Relaxed surfaces of Ca4Bi2O (I4/mmm)

Miller indices refer to the conventional cell with roughly a = 4.7 Å, c = 16.4 Å. A slab's termination, or an adsorbate's site, needn't be the most stable one. Unless it was free, the lattice is the bulk crystal's, which may come from another functional.

A (001) slab (4 Bi, 8 Ca and 2 O atoms), relaxed in r2SCAN+rVV10:
14
Lattice="4.7157 0 0 0 4.7157 0 0 0 28.5947" pbc="T T F"
Ca 0 0 7.615
Bi 2.358 2.358 7.804
O 0 0 10.078
Ca 2.358 0 10.148
Ca 0 2.358 10.148
Bi 2.358 2.358 12.484
Ca 0 0 12.897
Ca 2.358 2.358 15.698
Bi 0 0 16.11
Ca 2.358 0 18.447
Ca 0 2.358 18.447
O 2.358 2.358 18.517
Bi 0 0 20.79
Ca 2.358 2.358 20.979

A (101) slab (6 Bi, 12 Ca and 3 O atoms), relaxed in r2SCAN+rVV10 with the first 7 atoms held:
21
Lattice="4.7157 0 0 -2.3578 8.5448 0 0 0 27.878" pbc="T T F"
Ca 0 7.244 12.043
O 2.358 7.244 12.043
Ca 0 1.276 12.782
Bi 0 4.373 13.672
Ca 2.358 6.593 14.309
Bi 2.358 0.268 14.946
Ca 2.358 3.366 15.835
Ca 2.357 0.061 7.555
O -0.001 0.565 7.74
Ca 0.001 2.581 8.678
Bi -0.001 5.738 9.067
Ca 2.357 7.83 9.707
Bi 2.359 1.588 10.501
Ca 2.357 4.753 11.286
Ca 0 5.928 16.577
O 2.358 5.854 16.576
Ca 2.359 8.491 17.297
Bi -0.001 3.113 18.309
Ca 2.359 5.425 18.894
Bi 0.002 7.415 19.405
Ca 2.357 1.775 19.827

A (110) slab (8 Bi, 16 Ca and 4 O atoms), relaxed in r2SCAN+rVV10:
28
Lattice="6.669 0 0 -3.3345 8.2131 0 0 0 28.3579" pbc="T T F"
Ca 1.786 0 7.785
Bi 3.274 2.372 9.102
Bi -0.061 5.841 9.102
O 0.171 0 9.238
Ca -0.045 2.671 9.362
Ca 3.289 5.543 9.362
Ca 4.942 0 10.584
Ca 1.648 0 10.978
O 3.354 0 12.503
Bi -0.02 2.31 12.547
Ca 3.331 2.663 12.489
Ca -0.004 5.55 12.489
Bi 3.314 5.903 12.547
Ca 5.031 0 14.086
Ca 1.697 0 14.272
Bi 3.314 2.31 15.811
Bi -0.02 5.903 15.811
O 0.02 0 15.855
Ca -0.004 2.663 15.869
Ca 3.331 5.55 15.869
Ca 4.982 0 17.38
Ca 1.607 0 17.774
Ca 3.289 2.671 18.996
Ca -0.045 5.543 18.996
O 3.506 0 19.12
Bi -0.061 2.372 19.256
Bi 3.274 5.841 19.256
Ca 5.12 0 20.573

A (112) slab (16 Bi, 32 Ca and 8 O atoms), relaxed in r2SCAN+rVV10:
56
Lattice="8.8642 0 0 0 13.3379 0 0 0 27.3782" pbc="T T F"
O 0.336 0 7.936
Ca 2.385 0 8.398
Bi 2.021 3.521 8.38
Bi 2.021 9.817 8.38
Ca 8.265 1.632 8.826
Ca 2.675 6.669 8.787
Ca 8.265 11.706 8.826
Ca 8.208 4.908 9.182
Ca 8.208 8.43 9.182
Bi 5.43 0 9.631
Bi 5.599 6.669 9.643
Ca 4.93 3.299 9.773
Ca 4.93 10.039 9.773
O 7.274 3.342 10.413
O 7.274 9.996 10.413
Bi 0.868 0 11.481
Bi 0.827 6.669 11.497
Ca 1.377 3.288 11.617
Ca 1.377 10.049 11.617
Ca 6.977 1.642 12.02
Ca 6.977 11.696 12.02
Ca 6.912 5.003 12.178
Ca 6.912 8.335 12.178
Ca 3.842 0 12.625
Ca 3.888 6.669 12.779
Bi 4.228 3.329 12.939
Bi 4.228 10.009 12.939
O 6.441 0 13.684
O 6.27 6.669 13.694
Bi 8.483 3.34 14.439
Bi 8.483 9.998 14.439
Ca 8.823 0 14.6
Ca 0.005 6.669 14.753
Ca 5.799 1.666 15.201
Ca 5.799 11.672 15.201
Ca 5.734 5.027 15.359
Ca 5.734 8.311 15.359
Ca 2.47 3.38 15.761
Ca 2.47 9.957 15.761
Bi 3.02 0 15.882
Bi 2.979 6.669 15.897
O 5.437 3.327 16.966
O 5.437 10.011 16.966
Ca 7.781 3.37 17.605
Ca 7.781 9.968 17.605
Bi 7.112 0 17.736
Bi 7.281 6.669 17.748
Ca 4.503 1.761 18.196
Ca 4.503 11.577 18.196
Ca 1.172 0 18.591
Ca 4.446 5.037 18.552
Ca 4.446 8.301 18.552
Bi 1.826 3.148 18.998
Ca 1.462 6.669 18.98
Bi 1.826 10.19 18.998
O 3.51 6.669 19.442

A (101) slab (12 Bi, 24 Ca and 6 O atoms), relaxed in r2SCAN+rVV10:
42
Lattice="4.7157 0 0 0 17.0897 0 0 0 28.6178" pbc="T T F"
Ca 2.358 0.097 7.567
O 0 0.559 7.773
Ca 0 2.567 8.733
Ca 2.358 11.421 8.796
Bi 2.358 14.366 9.069
Bi 0 5.626 9.211
Ca 2.358 7.676 9.648
Ca 0 16.393 9.744
Bi 0 10.072 10.252
Bi 2.358 1.521 10.558
Ca 2.358 4.634 11.295
Ca 0 13.299 11.348
Ca 0 7.234 11.982
O 2.358 7.377 12.015
O 0 15.664 12.045
Ca 2.358 15.743 12.055
Ca 2.358 9.764 12.714
Ca 0 1.28 12.862
Bi 0 4.405 13.698
Bi 2.358 12.869 13.696
Ca 2.358 6.64 14.284
Ca 0 15.09 14.334
Bi 2.358 0.236 14.92
Bi 0 8.862 14.921
Ca 2.358 3.361 15.756
Ca 0 11.966 15.903
Ca 0 5.988 16.563
O 2.358 6.067 16.573
O 0 14.354 16.603
Ca 2.358 14.497 16.636
Ca 0 0.007 17.322
Ca 2.358 8.432 17.27
Bi 0 3.12 18.06
Bi 2.358 11.659 18.366
Ca 2.358 5.338 18.873
Ca 0 14.054 18.97
Bi 2.358 16.104 19.407
Bi 0 7.365 19.549
Ca 0 10.31 19.822
Ca 2.358 2.074 19.884
O 2.358 4.083 20.845
Ca 0 4.544 21.051

A (213) slab (24 Bi, 48 Ca and 12 O atoms), relaxed in r2SCAN+rVV10:
84
Lattice="10.5446 0 0 -2.1089 17.6025 0 0 0 26.8688" pbc="T T F"
Ca 7.967 0.661 7.632
Ca -1.71 14.938 7.933
Ca 9.706 6.096 8.025
Bi 2.028 7.092 8.27
Bi 1.115 16.063 8.273
Bi 8.677 12.076 8.531
Ca 1.127 0.854 8.633
Bi 9.522 3.156 8.611
Ca -0.038 9.587 8.572
O 6.38 0.486 8.938
O 5.162 9.155 8.893
Ca 3.258 9.909 9.299
Ca 4.351 1.201 9.48
Ca 5.201 7.143 9.464
Ca 1.062 12.946 9.689
Ca 4.073 15.956 9.722
Ca 2.124 4.196 9.799
Ca 6.471 10.344 10.014
Bi 7.38 16.621 10.149
Bi 8.481 7.784 10.314
O 1.079 10.557 10.281
O 2.16 1.792 10.358
Bi 4.223 12.866 10.498
Ca 7.348 1.609 10.66
Bi 5.275 4.085 10.717
Ca 1.107 7.69 11.437
Ca -1.051 10.75 11.411
Ca 7.386 13.486 11.366
Ca -0.001 1.958 11.524
Ca 0.075 16.522 11.469
Ca 8.386 4.851 11.586
Bi 4.186 8.54 12.298
Ca 2.153 11.062 12.322
O 7.425 11.212 12.31
Ca 3.214 2.293 12.496
Bi 3.13 17.359 12.452
O 8.457 2.205 12.572
Bi 1.031 4.79 12.745
Bi -0.002 13.635 12.707
Ca 5.306 11.409 13.21
Ca 7.34 8.511 13.32
Ca 3.195 14.244 13.387
Ca 4.259 5.596 13.549
Ca 6.295 17.465 13.482
Ca 6.293 2.698 13.658
Bi 0.024 9.317 14.124
Bi 1.057 0.473 14.162
O 3.142 11.903 14.297
Ca 8.385 11.814 14.373
Bi 6.36 14.35 14.417
Ca 9.446 3.046 14.547
O 4.174 2.895 14.559
Bi 7.413 5.567 14.571
Ca 3.213 9.256 15.283
Ca 1.055 12.149 15.345
Ca -0.053 6.418 15.432
Ca -1.13 15.187 15.4
Ca 4.213 0.622 15.502
Ca 2.105 3.357 15.458
Bi 6.324 10.022 16.152
Ca 4.251 12.498 16.209
Bi 7.376 1.242 16.371
O -1.106 12.315 16.511
O -0.025 3.55 16.588
Bi 3.118 6.323 16.555
Bi 2.11 15.089 16.72
Ca 5.128 3.763 16.855
Ca -1.069 9.911 17.07
Ca 5.418 15.753 17.147
Ca -0.008 1.161 17.18
Ca 6.398 6.965 17.404
Ca 7.248 12.906 17.389
Ca 8.341 4.199 17.57
O 5.219 13.621 17.931
O 6.437 4.952 17.976
Ca -0.072 13.254 18.236
Bi 2.922 2.031 18.338
Ca 1.092 4.52 18.297
Bi 2.077 10.951 18.257
Bi 9.571 7.015 18.599
Bi 8.375 15.646 18.595
Ca 1.893 8.011 18.844
Ca 0.655 16.771 18.936
Ca 3.632 13.446 19.236

A (312) slab (28 Bi, 56 Ca and 14 O atoms), relaxed in r2SCAN+rVV10:
98
Lattice="14.5602 0 0 -4.6838 17.0984 0 0 0 25.2907" pbc="T T F"
O 9.884 16.289 7.79
Bi 7.538 2.62 7.892
Bi 5.129 11.176 7.89
Ca 4.319 2.816 8.169
Ca 9.778 7.287 8.211
Ca 1.892 11.424 8.209
Ca -3.056 14.968 8.203
Ca 7.847 15.831 8.207
Ca -0.32 6.271 8.338
Bi 1.285 3.784 8.39
Bi -1.206 12.36 8.503
Ca 9.23 0.055 8.871
O 7.932 6.792 9.041
Ca 6.696 8.682 8.961
O 5.761 15.287 9.051
Ca 0.446 0.795 9.165
Bi 3.69 0.026 9.434
Bi 1.322 8.586 9.435
Ca 6.566 5.064 9.593
Ca -1.882 9.467 9.647
Ca 4.266 13.65 9.573
Ca 9.924 3.715 9.704
Ca 7.563 12.323 9.721
Bi 9.5 9.944 10.003
Bi 11.87 1.424 10.081
Ca 3.05 5.903 10.11
Ca 0.631 14.488 10.09
O 4.583 3.973 10.308
O 2.256 12.456 10.339
Bi 11.876 6.25 10.45
Ca 6.206 1.681 10.861
Ca 3.801 10.322 10.877
Bi 9.522 14.733 10.895
Ca 2.719 2.622 11.059
Ca 0.372 11.235 11.135
Ca -0.559 3.566 11.241
Ca 6.414 15.562 11.232
Ca 8.676 7.008 11.274
Ca -3.058 12.31 11.345
Bi 5.453 7.628 11.625
Bi 3.16 16.15 11.555
O 0.759 1.57 11.873
O -1.507 9.925 11.858
Ca -2.448 16.449 12.218
Bi 8.194 3.979 12.335
Ca -0.106 7.948 12.3
Bi 5.823 12.518 12.326
Ca 13.455 0.329 12.599
Ca 4.964 4.611 12.645
Ca 2.622 13.16 12.645
Ca 11.032 8.893 12.692
Ca 10.034 1.274 12.99
Bi 1.733 5.243 12.956
Bi -0.58 13.802 12.965
Ca 7.692 9.872 13.072
O 9.168 7.652 13.418
O 6.75 16.396 13.433
Bi 4.475 1.594 13.666
Bi 2.084 10.171 13.736
Ca 8.302 14.01 13.945
Ca 1.251 2.214 14.016
Ca 10.486 5.656 14.05
Ca -1.17 10.759 14.058
Ca 7.208 6.6 14.232
Ca 4.872 15.086 14.155
Ca 3.721 7.541 14.43
Bi 10.282 11.588 14.396
Ca 1.442 15.999 14.413
Bi 12.611 2.972 14.84
O 5.344 5.249 14.983
O 2.988 13.864 14.952
Ca 6.877 3.319 15.181
Bi -1.943 7.798 15.21
Ca 4.613 11.833 15.201
Bi -4.257 16.376 15.288
Ca 0.003 5.508 15.587
Ca -2.32 13.998 15.569
Ca 7.126 16.853 15.644
Ca 3.362 4.158 15.698
Ca 0.978 12.67 15.717
Bi 8.605 0.636 15.855
Bi 6.237 9.196 15.856
Ca 9.482 8.427 16.126
O -0.517 11.034 16.24
Ca 3.232 0.54 16.329
O 1.995 2.43 16.25
Ca 0.697 9.167 16.42
Bi 6.449 13.96 16.788
Bi 8.642 5.438 16.901
Ca 10.247 2.951 16.952
Ca 0.15 1.935 17.08
Ca 5.609 6.406 17.122
Ca -2.604 10.489 17.084
Ca 8.299 11.352 17.088
Ca 3.351 14.897 17.082
Bi 2.39 6.602 17.399
Bi 0.115 15.145 17.401
O 9.92 10.032 17.501

A (111) slab (28 Bi, 56 Ca and 14 O atoms), relaxed in r2SCAN+rVV10 with the first 36 atoms held:
98
Lattice="13.3379 0 0 -3.3345 16.7612 0 0 0 26.4574" pbc="T T F"
Bi 0 10.312 11.237
Bi 6.669 10.312 11.237
Ca 3.334 10.676 11.311
Ca 10.003 10.676 11.311
Ca 0 13.471 11.878
Ca 6.669 13.471 11.878
Bi 3.334 13.835 11.952
Bi 10.003 13.835 11.952
Ca 1.667 7.717 12.412
Ca 5.002 7.717 12.412
Ca 8.336 7.717 12.412
Ca 11.671 7.717 12.412
O 0 16.098 12.412
O 6.669 16.098 12.412
Bi 0 1.6 12.871
Bi 6.669 1.6 12.871
Ca 3.334 1.964 12.945
Ca 10.003 1.964 12.945
Ca 0 4.758 13.512
Ca 6.669 4.758 13.512
Bi 3.334 5.122 13.586
Bi 10.003 5.122 13.586
O 0 7.386 14.046
O 6.669 7.386 14.046
Ca -1.667 15.766 14.046
Ca 1.667 15.766 14.046
Ca 5.002 15.766 14.046
Ca 8.336 15.766 14.046
Bi 3.334 9.649 14.505
Bi 10.003 9.649 14.505
Ca 0 10.013 14.579
Ca 6.669 10.013 14.579
Ca 3.334 12.807 15.146
Ca 10.003 12.807 15.146
Bi 0 13.171 15.22
Bi 6.669 13.171 15.22
Ca 4.893 0.331 7.759
Ca 11.597 0.403 7.759
O 0.021 9.12 7.875
Bi 3.561 10.76 7.883
Bi 9.825 10.753 7.88
Ca 0.036 11.209 7.922
Ca 6.7 11.565 8.204
Bi 0.067 14.444 8.578
Bi 6.74 14.586 8.592
Ca 10.055 13.71 8.748
Ca 3.323 13.72 8.755
Ca -1.601 8.4 8.977
Ca 1.637 8.391 8.978
O 6.455 0.326 9.25
Ca 4.946 8.359 9.241
Ca 8.418 8.357 9.233
O 13.138 0.36 9.258
Bi 3.343 2.343 9.555
Bi 9.996 2.36 9.564
Ca 0.009 2.612 9.838
Ca 6.665 2.584 9.808
Bi 6.677 5.826 10.153
Bi 0.013 5.797 10.26
Ca 3.301 5.345 10.455
Ca 10.068 5.352 10.457
Ca -1.671 16.5 10.471
Ca 4.994 16.509 10.499
O 3.367 7.863 10.709
O 9.982 7.865 10.71
Ca 1.638 16.429 10.847
Ca 8.312 16.448 10.851
Ca 1.641 7.038 15.608
Ca 8.308 7.052 15.61
O 3.315 15.621 15.746
O 10.036 15.616 15.75
Ca -0.034 1.372 15.999
Ca 6.737 1.375 16.004
Ca 4.999 6.989 15.986
Ca 11.66 6.97 15.961
Bi 10.016 0.931 16.199
Bi 3.349 0.89 16.304
Ca 3.341 4.121 16.626
Ca 9.995 4.126 16.642
Bi 0.002 4.362 16.896
Bi 6.661 4.378 16.902
O 3.135 6.363 17.199
O 9.786 6.395 17.208
Ca -1.723 15.123 17.218
Ca 1.751 15.125 17.223
Ca 5.069 15.086 17.48
Ca 8.305 15.093 17.48
Ca 3.388 9.777 17.711
Ca 9.99 9.761 17.703
Bi 0.071 8.899 17.865
Bi 6.735 9.04 17.881
Ca 0.03 11.919 18.254
Ca 6.706 12.275 18.535
Bi 3.157 12.732 18.579
Bi 10.229 12.721 18.574
O 6.69 14.364 18.583
Ca 1.595 6.325 18.7
Ca 8.224 6.386 18.697

A (211) slab (20 Bi, 40 Ca and 10 O atoms), relaxed in r2SCAN+rVV10:
70
Lattice="10.5446 0 0 -4.2178 16.561 0 0 0 25.4787" pbc="T T F"
Ca -2.505 16.556 7.514
Bi 0.015 6.036 7.816
Bi 3.351 14.094 7.795
Ca 3.429 10.674 8.378
Ca 1.129 16.302 8.519
O 0.058 0.727 8.572
Ca 0.275 3.018 8.575
Ca 3.191 6.195 8.615
Ca 8.222 8.002 8.58
O 3.054 8.498 8.812
Bi 3.379 2.387 8.969
Ca 6.196 13.525 9.143
Bi 6.426 10.526 9.293
Ca 8.582 0.107 9.386
Ca 0.991 8.395 9.64
Bi -1.192 14.403 9.65
Bi 6.255 6.057 10.047
O 6.385 0.404 10.44
Ca 6.255 2.94 10.409
Ca -1.203 11.164 10.499
Ca 1.088 0.351 10.642
O -1.118 8.735 10.615
Ca 4.281 8.513 10.686
Ca 2.231 14.018 10.892
Ca -1.072 5.812 10.973
Bi 9.463 2.692 11.427
Bi 2.047 10.959 11.487
Ca 4.238 0.386 11.598
Ca 7.355 8.634 11.724
Bi 5.306 14.69 11.939
Bi 2.102 6.459 12.015
Ca 2.181 3.314 12.346
Ca 5.28 11.387 12.46
Ca 7.418 0.522 12.644
O 2.145 0.419 12.658
Ca -0.036 8.832 12.835
O 5.236 8.936 12.82
Ca -2.116 14.529 13.019
Ca 5.2 6.041 13.133
Bi 5.28 2.896 13.464
Bi -2.143 11.226 13.539
Ca 0.026 0.72 13.754
Ca 3.143 8.969 13.88
Bi 1.116 14.957 13.992
Bi 8.463 6.663 14.052
Ca 8.453 3.543 14.505
Ca 0.933 11.898 14.587
Ca 3.1 0.842 14.793
Ca 6.294 9.004 14.836
O 8.5 0.619 14.863
O 0.996 8.951 15.039
Ca 4.366 14.752 14.98
Ca 1.126 6.415 15.07
Bi 1.126 3.298 15.432
Ca 6.391 0.959 15.839
Bi 4.356 11.513 15.829
Ca -1.201 9.248 16.092
Bi -3.263 15.39 16.186
Ca -3.032 12.391 16.336
Bi 4.002 6.968 16.51
O 4.327 0.857 16.666
Ca 9.703 1.352 16.898
Ca 4.191 3.16 16.863
Ca 7.106 6.336 16.903
O 7.323 8.628 16.906
Ca 2.034 9.614 16.96
Ca -0.266 15.242 17.101
Bi 7.366 3.318 17.663
Bi -0.187 11.822 17.684
Ca 5.668 9.36 17.964

A (103) slab (16 Bi, 32 Ca and 8 O atoms), relaxed in r2SCAN+rVV10:
56
Lattice="9.4313 0 0 -2.3578 10.8392 0 0 0 29.3868" pbc="T T F"
Ca 7.073 9.267 7.74
Ca 4.712 1.876 8.068
Ca 0.003 2.052 8.116
Bi 2.33 0.12 8.819
Bi 7.1 0.121 8.81
Ca 4.496 7.741 9.321
Ca 0.226 7.761 9.341
O 7.061 8.021 9.445
Bi 4.694 4.482 9.58
Bi 0.024 4.568 9.635
O 2.365 7.923 9.78
Ca 7.062 6.215 10.942
Ca 2.366 9.726 11.094
Ca 7.07 9.707 11.123
Ca 2.353 2.686 11.233
Ca 7.078 2.728 11.218
Ca 2.369 6.15 11.152
Bi -0.023 7.948 12.639
Bi 4.74 7.942 12.638
O 7.071 4.591 12.814
O 2.36 4.6 12.902
Ca -0.021 4.692 12.897
Ca 4.737 4.678 12.889
Bi 0.005 1.374 13.188
Bi 4.71 1.375 13.189
Ca 2.356 3.146 14.705
Ca 7.075 3.146 14.682
Ca 2.358 6.743 14.681
Ca 7.074 6.77 14.658
Ca 0 10.361 14.729
Ca 4.715 10.388 14.706
Bi -0.005 4.918 16.199
Bi 4.721 4.917 16.198
Ca 0.021 1.599 16.49
Ca 4.694 1.613 16.498
O 7.071 1.692 16.485
O 2.36 1.701 16.573
Bi 2.334 9.189 16.749
Bi 7.096 9.183 16.748
Ca 7.062 0.142 18.235
Ca 2.354 3.564 18.169
Ca 7.078 3.605 18.154
Ca 0.003 7.424 18.264
Ca 4.708 7.405 18.293
Ca 2.369 0.077 18.445
O 4.709 9.207 19.606
Bi -0.024 1.724 19.751
Bi 4.738 1.81 19.806
O 0.012 9.11 19.942
Ca 6.848 9.37 20.046
Ca 2.578 9.39 20.066
Bi 2.331 6.171 20.577
Bi 7.102 6.172 20.568
Ca -0.003 4.24 21.271
Ca 4.719 4.416 21.319
Ca 0 7.864 21.647

A (312) slab (14 Bi, 28 Ca and 7 O atoms), relaxed in r2SCAN+rVV10 with the first 18 atoms held:
49
Lattice="8.8642 0 0 3.8468 14.0428 0 0 0 24.8781" pbc="T T F"
Ca 5.728 6.006 10.766
Ca 12.084 13.027 10.766
Ca 10.227 9.988 11.02
Bi 4.216 3.09 11.087
O 3.847 10.876 11.499
Bi 8.495 4.619 11.912
Ca 6.331 11.763 11.978
Ca 6.983 1.703 12.233
Ca 4.474 8.724 12.233
Ca 2.617 5.686 12.487
Bi 9.317 12.83 12.554
O 5.101 6.573 12.966
Bi 0.885 0.316 13.379
Ca 7.585 7.461 13.445
Ca 5.728 4.422 13.7
Ca 3.22 11.443 13.7
Ca 3.872 1.383 13.955
Bi 10.571 8.528 14.021
Bi 9.579 3.583 7.436
Ca 5.717 7.106 7.71
Ca 8.53 0.565 7.818
Ca 7.873 11.112 7.945
Bi 10.724 11.906 8.033
Ca 3.586 4.485 8.419
O 5.742 5.198 8.546
Bi 6.046 13.266 9.078
Ca 6.982 3.372 9.169
Ca 9.181 6.194 9.241
Ca 4.367 10.438 9.265
Bi 3.073 7.522 9.475
Ca 5.235 0.209 9.71
O 7.524 1.149 9.911
Bi 7.245 8.811 9.992
Ca 1.237 2.086 10.519
O 6.44 2.23 14.483
Bi 5.97 9.955 14.745
Ca 8.808 3.236 14.79
Ca 8.741 11.172 15.212
Bi 2.935 4.143 15.298
Ca 10.845 14.033 15.33
Ca 4.575 7.027 15.553
O 12.021 12.119 15.859
Ca 5.31 12.811 16.041
Bi 7.319 5.565 16.32
Ca 5.486 2.893 16.615
Ca 10.32 6.605 16.673
Ca 3.242 9.926 16.679
Bi 8.182 13.865 16.911
O 3.161 7.843 17.009

A (217) slab (28 Bi, 56 Ca and 14 O atoms), relaxed in r2SCAN+rVV10:
98
Lattice="10.5446 0 0 2.1089 22.085 0 0 0 25.9998" pbc="T T F"
Ca 11.684 20.766 7.715
Bi 3.132 18.435 7.949
Ca 2.504 10.549 7.957
Bi 2.402 7.407 8.072
O 6.23 20.629 8.054
Ca 4.345 21.509 8.078
Ca 9.999 6.593 8.165
Bi 4.289 13.394 8.205
Ca 10.807 17.355 8.219
Bi 3.351 2.51 8.297
Ca 5.299 0.02 8.984
Ca 6.225 11.103 9.128
Ca 7.242 14.427 9.11
Ca 6.252 3.445 9.2
Ca 6.216 18.905 9.233
O 2.099 21.943 9.246
O 1.072 10.927 9.468
Ca 5.106 7.647 9.647
Bi 8.224 8.678 9.621
Bi 9.508 19.776 9.721
Bi 9.475 3.89 9.762
Ca 9.585 11.637 9.805
Bi 10.472 14.803 9.801
Ca 3.264 16.006 10.031
Ca 8.558 0.777 10.069
Ca 2.261 4.978 10.132
O 7.401 12.551 10.431
Ca 1.159 1.491 10.479
O 6.437 1.575 10.568
Ca 2.143 12.497 10.629
Ca 1.127 9.077 10.772
Ca 2.255 20.155 10.851
Bi 4.256 10.082 11.427
Ca 5.214 13.148 11.431
Bi 6.275 16.333 11.409
Ca 4.213 2.084 11.457
Bi 5.308 21.13 11.478
Bi 5.251 5.244 11.591
Ca 8.464 6.231 12.01
Ca 9.495 17.233 12.054
Ca 8.477 13.85 12.219
Ca 7.422 2.842 12.32
O 2.12 2.674 12.361
Ca 7.415 10.336 12.428
O 3.142 13.685 12.375
Ca 8.433 21.433 12.502
Bi 2.119 17.652 12.926
Ca 10.567 3.539 12.958
Bi 1.112 6.644 12.974
Bi 10.487 11.447 13.026
Ca 11.577 14.552 13.041
Bi 9.48 0.439 13.073
Ca 5.275 18.743 13.498
O 8.457 4.406 13.625
Ca 4.184 7.755 13.572
O 9.479 15.417 13.638
Ca 4.177 15.249 13.68
Ca 3.122 4.241 13.781
Ca 2.104 0.858 13.946
Ca 3.135 11.86 13.99
Bi 6.348 12.847 14.409
Ca 7.386 16.007 14.543
Bi 8.4 19.046 14.522
Bi 5.324 1.758 14.591
Ca 6.385 4.943 14.569
Bi 7.343 8.009 14.573
Ca 11.453 20.02 15.148
Ca 10.472 9.014 15.227
Ca 9.456 5.594 15.371
O 5.162 16.516 15.432
Ca 10.44 16.6 15.521
O 4.198 5.54 15.569
Ca 9.338 13.113 15.868
Ca 3.041 17.314 15.931
Ca 8.335 2.085 15.969
Bi 1.127 3.288 16.199
Ca 2.014 6.454 16.195
Bi 2.124 14.201 16.238
Bi 4.2 20.4 16.278
Bi 3.375 9.413 16.379
Ca 6.493 10.443 16.353
O 10.527 7.164 16.532
Ca 5.347 14.646 16.799
O 11.609 18.233 16.754
Ca 7.492 21.271 16.767
Ca 4.357 3.663 16.89
Ca 5.374 6.988 16.871
Ca 6.3 18.071 17.016
Bi 8.248 15.581 17.703
Ca 0.792 0.736 17.781
Bi 7.31 4.697 17.795
Ca 1.601 11.498 17.835
Bi 9.197 10.683 17.927
Ca 9.363 18.667 17.922
O 7.477 19.547 17.946
Ca 9.095 7.542 18.043
Bi 10.576 21.741 18.05
Ca 2.024 19.409 18.285
